Relaxed surfaces of FeAlSi (I4mm)

Miller indices refer to the conventional cell with roughly a = 3.1 Å, c = 7.8 Å. A slab's termination, or an adsorbate's site, needn't be the most stable one. Unless it was free, the lattice is the bulk crystal's, which may come from another functional.

A (110) slab (8 Al, 8 Fe and 8 Si atoms), relaxed in RPBE:
24
Lattice="4.3827 0 0 0 7.8628 0 0 0 20.7141" pbc="T T F"
Al 2.191 1.383 7.016
Si 0 2.789 7.018
Al 0 5.314 7.016
Si 2.191 6.721 7.018
Fe 2.191 3.923 7.316
Fe 0 7.854 7.316
Al 0 1.379 9.267
Si 2.191 2.796 9.267
Fe 0 3.925 9.316
Al 2.191 5.31 9.267
Si 0 6.727 9.267
Fe 2.191 7.857 9.316
Al 2.191 1.379 11.447
Si 0 2.796 11.447
Fe 2.191 3.925 11.398
Al 0 5.31 11.447
Si 2.191 6.727 11.447
Fe 0 7.857 11.398
Fe 0 3.923 13.398
Fe 2.191 7.854 13.398
Al 0 1.383 13.698
Si 2.191 2.789 13.697
Al 2.191 5.314 13.698
Si 0 6.721 13.697

A (110) slab with O added as an adsorbate (16 Al, 16 Fe, 1 O and 16 Si atoms, net moment 2.5 μB), relaxed in RPBE with the first 24 atoms held:
49
Lattice="-8.7655 0 0 -4.3827 -7.8628 0 0 0 20.7141" pbc="T T F"
Al -10.957 -6.48 5.766
Al -6.574 -6.48 5.766
Si -8.765 -5.073 5.768
Si -4.383 -5.073 5.768
Al -8.765 -2.549 5.766
Al -4.383 -2.549 5.766
Si -6.574 -1.142 5.768
Si -2.191 -1.142 5.768
Fe -10.957 -3.94 6.066
Fe -6.574 -3.94 6.066
Fe -8.765 -0.009 6.066
Fe -4.383 -0.009 6.066
Al -8.765 -6.484 8.017
Al -4.383 -6.484 8.017
Si -10.957 -5.067 8.017
Si -6.574 -5.067 8.017
Al -6.574 -2.553 8.017
Al -2.191 -2.553 8.017
Si -8.765 -1.136 8.017
Si -4.383 -1.136 8.017
Fe -8.765 -3.938 8.066
Fe -4.383 -3.938 8.066
Fe -6.574 -0.006 8.066
Fe -2.191 -0.006 8.066
Fe -6.609 -3.942 10.14
Al -10.977 -6.497 10.187
Al -6.598 -6.485 10.183
Si -8.787 -5.056 10.189
Si -4.403 -5.07 10.182
Fe -2.21 -3.932 10.158
Al -8.794 -2.552 10.183
Al -4.378 -2.546 10.213
Si -6.593 -1.151 10.192
Si -2.198 -1.127 10.233
Fe -4.387 -0.017 10.195
Fe -0.028 -0.013 10.164
Fe -4.438 -3.963 12.126
Fe -8.831 -3.927 12.149
Fe -6.565 -0.022 12.16
Fe -6.523 -7.75 12.277
Al -8.841 -6.458 12.396
Al -4.364 -6.474 12.44
Si -11.007 -5.069 12.435
Si -6.601 -5.122 12.426
Si -8.754 -1.138 12.403
Al -6.672 -2.632 12.463
Si -4.6 -1.267 12.483
Al -2.216 -2.599 12.588
O -3.154 -1.24 13.441

A (110) slab with O added as an adsorbate (16 Al, 16 Fe, 1 O and 16 Si atoms, net moment 1.2 μB), relaxed in RPBE with the first 24 atoms held:
49
Lattice="-8.7655 0 0 -4.3827 -7.8628 0 0 0 20.7141" pbc="T T F"
Al -10.957 -6.48 5.766
Al -6.574 -6.48 5.766
Si -8.765 -5.073 5.768
Si -4.383 -5.073 5.768
Al -8.765 -2.549 5.766
Al -4.383 -2.549 5.766
Si -6.574 -1.142 5.768
Si -2.191 -1.142 5.768
Fe -10.957 -3.94 6.066
Fe -6.574 -3.94 6.066
Fe -8.765 -0.009 6.066
Fe -4.383 -0.009 6.066
Al -8.765 -6.484 8.017
Al -4.383 -6.484 8.017
Si -10.957 -5.067 8.017
Si -6.574 -5.067 8.017
Al -6.574 -2.553 8.017
Al -2.191 -2.553 8.017
Si -8.765 -1.136 8.017
Si -4.383 -1.136 8.017
Fe -8.765 -3.938 8.066
Fe -4.383 -3.938 8.066
Fe -6.574 -0.006 8.066
Fe -2.191 -0.006 8.066
Fe -4.383 -0.005 10.091
Al -10.952 -6.489 10.201
Al -6.579 -6.489 10.201
Si -8.765 -5.058 10.207
Si -4.383 -5.084 10.196
Fe -6.571 -3.937 10.161
Fe -2.194 -3.937 10.161
Al -8.765 -2.553 10.162
Al -4.383 -2.554 10.207
Si -6.564 -1.129 10.202
Si -2.201 -1.129 10.202
Fe -8.765 -0.01 10.217
Fe -4.383 -3.99 12.156
Fe -8.765 -3.854 12.167
Fe -6.513 0 12.189
Fe -2.253 0 12.189
Si -10.939 -5.062 12.427
Si -6.592 -5.062 12.427
Al -6.513 -2.563 12.442
Al -2.253 -2.563 12.442
Si -8.765 -1.246 12.443
Al -8.765 -6.451 12.455
Al -4.383 -6.447 12.514
Si -4.383 -1.1 12.452
O -8.765 -0.025 13.654

A (110) slab with CO added as an adsorbate (16 Al, 1 C, 16 Fe, 1 O and 16 Si atoms, net moment 2.5 μB), relaxed in RPBE with the first 24 atoms held:
50
Lattice="-8.7655 0 0 -4.3827 -7.8628 0 0 0 20.7141" pbc="T T F"
Al -10.957 -6.48 5.766
Al -6.574 -6.48 5.766
Si -8.765 -5.073 5.768
Si -4.383 -5.073 5.768
Al -8.765 -2.549 5.766
Al -4.383 -2.549 5.766
Si -6.574 -1.142 5.768
Si -2.191 -1.142 5.768
Fe -10.957 -3.94 6.066
Fe -6.574 -3.94 6.066
Fe -8.765 -0.009 6.066
Fe -4.383 -0.009 6.066
Al -8.765 -6.484 8.017
Al -4.383 -6.484 8.017
Si -10.957 -5.067 8.017
Si -6.574 -5.067 8.017
Al -6.574 -2.553 8.017
Al -2.191 -2.553 8.017
Si -8.765 -1.136 8.017
Si -4.383 -1.136 8.017
Fe -8.765 -3.938 8.066
Fe -4.383 -3.938 8.066
Fe -6.574 -0.006 8.066
Fe -2.191 -0.006 8.066
Al -10.951 -6.49 10.175
Al -6.582 -6.49 10.175
Si -8.767 -5.064 10.213
Si -4.384 -5.066 10.198
Fe -10.926 -3.939 10.212
Fe -6.607 -3.939 10.212
Al -8.767 -2.558 10.211
Al -4.384 -2.559 10.195
Si -6.581 -1.131 10.196
Si -2.186 -1.131 10.196
Fe -8.767 -0.003 10.165
Fe -4.384 -0.005 10.172
Fe -10.961 -7.853 12.153
Fe -6.573 -7.854 12.153
Fe -4.385 -3.939 12.166
Si -11.014 -5.111 12.39
Si -6.519 -5.112 12.389
Fe -8.769 -3.912 12.387
Al -6.55 -2.534 12.444
Al -2.22 -2.534 12.444
Si -8.767 -1.097 12.412
Si -4.385 -1.135 12.446
Al -8.767 -6.492 12.455
Al -4.383 -6.483 12.486
C -8.769 -3.837 14.161
O -8.768 -3.804 15.33

A (110) slab with N added as an adsorbate (16 Al, 16 Fe, 1 N and 16 Si atoms, net moment 0.8 μB), relaxed in r2SCAN with the first 24 atoms held:
49
Lattice="-8.6278 0 0 -4.3139 -7.7855 0 0 0 20.6109" pbc="T T F"
Al -10.785 -6.431 5.792
Al -6.471 -6.431 5.792
Si -8.628 -5.036 5.771
Si -4.314 -5.036 5.771
Al -8.628 -2.539 5.792
Al -4.314 -2.539 5.792
Si -6.471 -1.143 5.771
Si -2.157 -1.143 5.771
Fe -8.628 -7.763 5.924
Fe -4.314 -7.763 5.924
Fe -6.471 -3.871 5.924
Fe -2.157 -3.871 5.924
Al -8.628 -6.431 7.971
Al -4.314 -6.431 7.971
Si -10.785 -5.007 7.986
Si -6.471 -5.007 7.986
Fe -8.628 -3.903 8.012
Fe -4.314 -3.903 8.012
Al -6.471 -2.538 7.971
Al -2.157 -2.538 7.971
Si -8.628 -1.114 7.986
Si -4.314 -1.114 7.986
Fe -6.471 -0.01 8.012
Fe -2.157 -0.01 8.012
Al -10.766 -6.442 10.118
Al -6.49 -6.442 10.118
Si -4.314 -5.059 10.091
Si -8.628 -4.981 10.131
Fe -6.457 -3.883 10.117
Fe -2.17 -3.883 10.117
Al -4.314 -2.56 10.131
Al -8.628 -2.523 10.132
Fe -8.628 -0.016 10.12
Fe -4.314 -0.002 10.123
Si -6.444 -1.138 10.165
Si -2.184 -1.138 10.165
Fe -10.773 -7.713 12.172
Fe -6.482 -7.713 12.172
Fe -4.314 -4.034 12.175
Fe -8.628 -3.771 12.244
Al -4.314 -6.48 12.317
Si -10.787 -5.048 12.29
Si -6.469 -5.048 12.29
Si -8.628 -1.173 12.334
Al -8.628 -6.249 12.4
Al -6.343 -2.488 12.434
Al -2.285 -2.488 12.434
Si -4.314 -0.779 12.469
N -4.314 -2.41 13.01

A (110) slab with N added as an adsorbate (16 Al, 16 Fe, 1 N and 16 Si atoms, net moment 0.8 μB), relaxed in r2SCAN with the first 24 atoms held:
49
Lattice="-8.6278 0 0 -4.3139 -7.7855 0 0 0 20.6109" pbc="T T F"
Al -10.785 -6.431 5.792
Al -6.471 -6.431 5.792
Si -8.628 -5.036 5.771
Si -4.314 -5.036 5.771
Al -8.628 -2.539 5.792
Al -4.314 -2.539 5.792
Si -6.471 -1.143 5.771
Si -2.157 -1.143 5.771
Fe -8.628 -7.763 5.924
Fe -4.314 -7.763 5.924
Fe -6.471 -3.871 5.924
Fe -2.157 -3.871 5.924
Al -8.628 -6.431 7.971
Al -4.314 -6.431 7.971
Si -10.785 -5.007 7.986
Si -6.471 -5.007 7.986
Fe -8.628 -3.903 8.012
Fe -4.314 -3.903 8.012
Al -6.471 -2.538 7.971
Al -2.157 -2.538 7.971
Si -8.628 -1.114 7.986
Si -4.314 -1.114 7.986
Fe -6.471 -0.01 8.012
Fe -2.157 -0.01 8.012
Al -10.795 -6.435 10.13
Al -6.482 -6.431 10.119
Si -8.64 -4.997 10.117
Si -4.318 -5.01 10.122
Fe -6.493 -3.914 10.099
Fe -2.167 -3.885 10.126
Al -8.648 -2.544 10.123
Si -6.481 -1.13 10.122
Si -2.169 -1.127 10.13
Fe -8.634 -0.013 10.124
Fe -4.316 -0.015 10.137
Al -4.322 -2.541 10.182
Fe -10.788 -7.756 12.196
Fe -6.451 -7.758 12.236
Fe -8.675 -3.862 12.184
Fe -4.394 -3.914 12.181
Al -8.696 -6.4 12.28
Al -4.339 -6.429 12.344
Si -6.513 -5.075 12.334
Si -10.845 -5.047 12.339
Al -6.53 -2.601 12.325
Si -8.58 -1.135 12.283
Si -4.491 -1.225 12.418
Al -2.142 -2.587 12.488
N -3.027 -1.187 13.344

A (110) slab (16 Al, 16 Fe and 16 Si atoms), relaxed in r2SCAN with the first 24 atoms held:
48
Lattice="-8.6278 0 0 -4.3139 -7.7855 0 0 0 20.6109" pbc="T T F"
Al -10.785 -6.431 5.792
Al -6.471 -6.431 5.792
Si -8.628 -5.036 5.771
Si -4.314 -5.036 5.771
Al -8.628 -2.539 5.792
Al -4.314 -2.539 5.792
Si -6.471 -1.143 5.771
Si -2.157 -1.143 5.771
Fe -8.628 -7.763 5.924
Fe -4.314 -7.763 5.924
Fe -6.471 -3.871 5.924
Fe -2.157 -3.871 5.924
Al -8.628 -6.431 7.971
Al -4.314 -6.431 7.971
Si -10.785 -5.007 7.986
Si -6.471 -5.007 7.986
Fe -8.628 -3.903 8.012
Fe -4.314 -3.903 8.012
Al -6.471 -2.538 7.971
Al -2.157 -2.538 7.971
Si -8.628 -1.114 7.986
Si -4.314 -1.114 7.986
Fe -6.471 -0.01 8.012
Fe -2.157 -0.01 8.012
Al -10.785 -6.433 10.14
Al -6.47 -6.433 10.14
Si -8.628 -5.009 10.124
Si -4.314 -5.006 10.123
Fe -10.785 -3.903 10.095
Fe -6.471 -3.903 10.095
Al -8.628 -2.54 10.139
Al -4.314 -2.538 10.141
Si -6.471 -1.115 10.123
Si -2.156 -1.115 10.123
Fe -8.628 -0.012 10.095
Fe -4.314 -0.011 10.095
Fe -10.786 -7.766 12.188
Fe -6.47 -7.766 12.188
Fe -8.628 -3.871 12.188
Fe -4.314 -3.872 12.188
Al -8.628 -6.433 12.318
Al -4.314 -6.432 12.317
Si -10.784 -5.035 12.337
Si -6.472 -5.035 12.337
Al -6.471 -2.539 12.317
Al -2.156 -2.539 12.317
Si -8.628 -1.142 12.337
Si -4.314 -1.143 12.342
